Relaxed surfaces of GaFe3B4 (Pmmm)

Miller indices refer to the conventional cell with roughly a = 2.9 Å, b = 2.8 Å, c = 8.1 Å. A slab's termination, or an adsorbate's site, needn't be the most stable one. Unless it was free, the lattice is the bulk crystal's, which may come from another functional.

A (001) slab (8 B, 6 Fe and 2 Ga atoms, net moment 11.3 μB), relaxed in r2SCAN with the first 6 atoms held:
16
Lattice="2.9168 0 0 0 2.9565 0 0 0 28.4733" pbc="T T F"
B 0 0 11.225
Fe 1.458 1.478 11.828
Ga 0 0 13.434
Fe 1.458 1.478 15.04
B 0 0 15.642
B 0 1.478 16.557
Fe 1.458 1.478 7.188
B 0 0 7.545
B 0 1.478 8.578
Fe 1.458 0 9.481
B 0 1.478 10.309
Fe 1.458 0 17.414
B 0 1.478 18.28
B 0 0 19.218
Fe 1.458 1.478 19.777
Ga 0 0 21.579

A (001) slab (16 B, 12 Fe and 4 Ga atoms, net moment 22.1 μB), relaxed in r2SCAN:
32
Lattice="2.9168 0 0 0 5.9131 0 0 0 30.0791" pbc="T T F"
Ga 0 0 7.049
Fe 1.458 1.475 8.727
Fe 1.458 4.438 8.727
B 0 2.957 9.157
B 0 0 9.299
B 0 1.495 10.187
B 0 4.418 10.187
Fe 1.458 0 11.079
Fe 1.458 2.957 11.055
B 0 1.486 11.914
B 0 4.428 11.914
B 0 0 12.817
B 0 2.957 12.833
Fe 1.458 1.479 13.434
Fe 1.458 4.434 13.434
Ga 0 0 15.035
Ga 0 2.957 15.044
Fe 1.458 1.478 16.645
Fe 1.458 4.435 16.645
B 0 0 17.246
B 0 2.957 17.262
B 0 1.471 18.165
B 0 4.442 18.165
Fe 1.458 0 19.024
Fe 1.458 2.957 19
B 0 1.461 19.893
B 0 4.452 19.893
B 0 2.957 20.78
B 0 0 20.922
Fe 1.458 1.482 21.353
Fe 1.458 4.431 21.353
Ga 0 2.957 23.031

A (013) slab (24 B, 18 Fe and 6 Ga atoms, net moment 33.1 μB), relaxed in r2SCAN:
48
Lattice="2.9565 0 0 0 11.8357 0 0 0 24.6506" pbc="T T F"
B 0 5.893 7.111
B 1.478 9.51 7.102
Ga 0 2.072 7.235
B 0 10.152 7.23
Fe 1.478 11.693 7.317
B 1.478 6.579 7.35
Fe 1.478 4.459 7.565
Fe 0 8.041 7.639
B 0 3.62 8.933
B 1.478 7.547 9.027
Fe 1.478 9.677 9.253
Fe 0 5.929 9.407
Ga 0 11.797 9.368
Fe 1.478 2.159 9.589
B 1.478 4.253 9.642
B 0 8.194 9.718
B 0 1.486 11.002
B 1.478 5.397 10.951
Fe 1.478 7.5 11.132
Fe 0 3.748 11.333
Ga 0 9.665 11.386
Fe 1.478 0.017 11.592
B 0 6.008 11.639
B 1.478 2.104 11.691
B 1.478 3.263 12.96
B 0 11.194 13.011
Fe 1.478 5.35 13.059
Fe 0 1.618 13.317
Ga 0 7.537 13.265
Fe 1.478 9.702 13.518
B 0 3.881 13.648
B 1.478 11.805 13.699
B 0 9.008 14.932
B 1.478 1.113 15.009
Fe 1.478 3.207 15.062
Fe 0 11.273 15.243
Ga 0 5.405 15.282
Fe 1.478 7.525 15.397
B 1.478 9.655 15.623
B 0 1.746 15.717
Fe 0 9.161 17.011
Fe 1.478 0.908 17.085
Fe 1.478 5.509 17.334
B 1.478 10.623 17.301
Ga 0 3.295 17.415
B 0 7.05 17.421
B 1.478 7.692 17.548
B 0 11.309 17.54

A (111) slab (24 B, 18 Fe and 6 Ga atoms, net moment 35.4 μB), relaxed in r2SCAN:
48
Lattice="4.1532 0 0 2.0485 8.2356 0 0 0 25.3003" pbc="T T F"
B 2.075 6.171 7.14
Ga 0.145 0.058 7.279
Fe 4.275 6.761 7.406
B 3.184 3.296 7.461
B 3.174 4.969 7.504
Fe 1.147 4.149 7.707
B 4.28 2.117 7.946
Fe 2.224 1.513 8.039
B 4.164 5.508 9.026
B 1.073 2.74 9.337
Fe 2.155 6.111 9.277
Fe 3.157 3.593 9.713
Ga 4.179 7.702 9.689
B 5.224 4.408 9.86
Fe 4.195 1.068 10.045
B 2.117 1.625 10.172
B 2.103 5.022 11.105
Fe 4.196 5.608 11.273
B 3.157 2.238 11.424
Ga 2.107 7.181 11.623
Fe 1.069 3.067 11.667
B 3.159 3.899 11.886
Fe 2.128 0.526 12.038
B 4.212 1.09 12.181
B 4.207 4.528 13.119
Fe 2.138 5.092 13.262
B 1.106 1.719 13.414
Fe 3.196 2.552 13.633
Ga 4.207 6.673 13.678
B 1.109 3.381 13.877
Fe 0.07 0.01 14.027
B 2.162 0.597 14.195
B 2.149 3.993 15.128
Fe 4.224 4.551 15.255
B 3.195 1.21 15.44
Fe 1.109 2.025 15.587
Ga 2.135 6.152 15.611
B 3.192 2.878 15.963
Fe 4.16 7.743 16.023
B 0.101 0.11 16.274
Fe 2.041 4.105 17.261
B 4.139 3.501 17.355
Fe 3.118 1.47 17.593
B 1.092 0.649 17.796
B 1.082 2.322 17.839
Fe 2.039 7.092 17.894
Ga 4.121 5.56 18.022
B 4.239 7.683 18.16

A (112) slab (48 B, 36 Fe and 12 Ga atoms, net moment 65.7 μB), relaxed in r2SCAN:
96
Lattice="8.3063 0 0 -0.0562 8.9866 0 0 0 25.1884" pbc="T T F"
Ga 0.096 8.917 7.23
B 3.157 3.196 7.659
B 7.337 3.249 7.675
B 0.138 2.005 7.804
Ga 2.528 8.154 7.766
B 6.168 6.022 7.947
Ga 5.94 8.15 7.901
Fe 2.139 1.478 7.959
Fe 6.404 1.494 7.975
B 4.225 1.974 8.026
B 2.08 6.066 7.963
Fe 1.119 4.02 8.101
Fe 5.276 3.982 8.148
B 3.152 4.781 8.121
B 7.313 4.835 8.118
Fe 4.236 6.481 8.315
Fe 0.103 6.63 8.261
B 1.043 2.288 9.421
B 5.225 2.268 9.44
Fe 4.204 0.454 9.581
Fe 0.037 0.494 9.715
B 4.148 5.034 9.716
B 0.003 5.074 9.684
B 2.118 0.938 9.888
B 6.267 0.925 9.915
Fe 3.149 3.027 9.937
Fe 7.294 3.05 9.955
Fe 2.129 5.582 10.03
Fe 6.304 5.595 10.04
B 1.049 3.805 10.264
B 5.216 3.799 10.277
Ga 0.023 7.076 10.72
Ga 4.162 7.064 10.729
B 3.173 1.314 11.243
B 7.3 1.325 11.289
Fe 2.091 8.524 11.497
Fe 6.24 8.521 11.501
B 2.103 4.123 11.592
B 6.258 4.135 11.605
B 4.225 0.03 11.725
Fe 1.076 2.089 11.691
Fe 5.223 2.078 11.685
B 0.064 0.029 11.751
Fe 0.035 4.663 11.887
Fe 4.192 4.652 11.895
B 3.163 2.84 12.095
B 7.309 2.846 12.101
Ga 2.107 6.102 12.592
Ga 6.255 6.114 12.596
B 1.11 0.384 13.087
B 5.256 0.39 13.093
Fe 0.021 7.553 13.301
Fe 4.171 7.564 13.293
B 0.049 3.2 13.437
Fe 7.343 1.14 13.497
Fe 3.196 1.152 13.503
B 4.194 3.199 13.464
B 2.105 8.081 13.584
B 6.26 8.093 13.596
Fe 2.123 3.695 13.688
Fe 6.271 3.692 13.692
B 1.119 1.905 13.899
B 5.245 1.916 13.946
Ga 0.033 5.14 14.469
Ga 4.201 5.153 14.46
B 3.147 8.417 14.911
B 7.313 8.411 14.924
Fe 2.058 6.621 15.149
Fe 1.125 0.18 15.234
Fe 6.234 6.634 15.158
Fe 5.27 0.203 15.251
B 2.152 2.305 15.273
B 6.301 2.292 15.3
Fe 0.076 2.735 15.474
B 0.054 7.142 15.504
B 4.215 7.182 15.472
Fe 4.215 2.776 15.607
B 3.194 0.962 15.748
B 7.375 0.941 15.767
Fe 8.259 5.586 16.927
Fe 4.126 5.735 16.874
Fe 3.087 8.234 17.04
B 1.05 7.381 17.071
B 5.211 7.435 17.067
Fe 7.243 8.196 17.087
B 4.194 1.256 17.162
Fe 2.014 1.735 17.214
Fe 6.28 1.751 17.229
B 2.195 6.194 17.242
B 6.283 6.15 17.225
Ga 2.423 4.066 17.288
B 8.281 1.224 17.384
Ga 5.834 4.062 17.422
B 5.262 0.033 17.529
B 1.025 8.967 17.514
Ga 8.266 3.299 17.958

A (110) slab (48 B, 36 Fe and 12 Ga atoms, net moment 70.7 μB), relaxed in r2SCAN:
96
Lattice="4.1532 0 0 0 15.9391 0 0 0 26.5984" pbc="T T F"
B 3.147 11.129 7.149
B 3.147 12.78 7.149
Fe 1.145 11.954 7.25
Ga 0.135 7.982 7.746
Ga 0.135 15.926 7.746
B 0.099 10.131 7.936
B 0.099 13.778 7.936
B 0.024 2.086 8.113
B 0.024 5.883 8.113
Fe 2.23 1.427 8.221
Fe 2.23 6.542 8.221
Fe 2.191 9.551 8.17
Fe 2.191 14.358 8.17
B 1.124 3.122 8.828
B 1.124 4.848 8.828
Fe 3.229 3.985 9.133
B 1.043 11.073 9.167
B 1.043 12.836 9.167
Fe 3.142 11.954 9.276
B 2.121 2.269 10.103
B 2.121 5.701 10.103
Fe 0.105 1.626 10.205
Fe 0.105 6.343 10.205
Ga 2.118 7.983 10.249
Fe 0.025 9.608 10.233
B 2.103 10.19 10.212
B 2.103 13.718 10.212
Fe 0.025 14.3 10.233
Ga 2.118 15.926 10.249
B 3.189 3.124 11.165
Fe 1.111 3.985 11.242
B 3.189 4.845 11.165
B 3.141 11.092 11.27
Fe 1.05 11.954 11.29
B 3.141 12.817 11.27
Ga 0.059 0.01 12.248
B 0.068 2.227 12.236
B 0.068 5.743 12.236
Ga 0.059 7.959 12.248
Fe 2.154 1.626 12.251
Fe 2.154 6.344 12.251
Fe 2.123 9.592 12.295
B 0.049 10.173 12.288
B 0.049 13.735 12.288
Fe 2.123 14.316 12.295
B 1.124 3.124 13.271
Fe 3.189 3.985 13.27
B 1.124 4.846 13.271
B 1.094 11.093 13.328
Fe 3.182 11.954 13.328
B 1.094 12.815 13.328
Fe 0.094 1.623 14.303
B 2.168 2.204 14.31
B 2.168 5.766 14.31
Fe 0.094 6.347 14.303
Fe 0.064 9.595 14.348
Fe 0.064 14.314 14.348
Ga 2.158 7.98 14.35
B 2.149 10.196 14.363
B 2.149 13.713 14.363
Ga 2.158 15.929 14.35
B 3.229 3.123 15.329
Fe 1.168 3.985 15.308
B 3.229 4.847 15.329
B 3.181 11.094 15.434
Fe 1.106 11.954 15.356
B 3.181 12.815 15.434
Ga 0.099 0.014 16.35
Ga 0.099 7.956 16.35
Fe 2.192 1.639 16.365
B 0.114 2.221 16.387
B 0.114 5.749 16.387
Fe 2.192 6.331 16.365
Fe 2.112 9.596 16.393
Fe 2.112 14.313 16.393
B 0.096 10.239 16.496
B 0.096 13.67 16.496
Fe 3.229 3.985 17.323
B 1.174 3.103 17.431
B 1.174 4.866 17.431
Fe 3.142 11.954 17.466
B 1.093 11.092 17.77
B 1.093 12.817 17.77
Fe 0.026 1.581 18.428
Fe 0.026 6.388 18.428
Fe 4.141 9.397 18.377
Fe 4.141 14.512 18.377
B 2.194 10.056 18.486
B 2.194 13.853 18.486
B 2.119 2.161 18.662
B 2.119 5.809 18.662
Ga 2.082 0.013 18.852
Ga 2.082 7.957 18.852
Fe 1.072 3.985 19.349
B 3.223 3.159 19.45
B 3.223 4.81 19.45
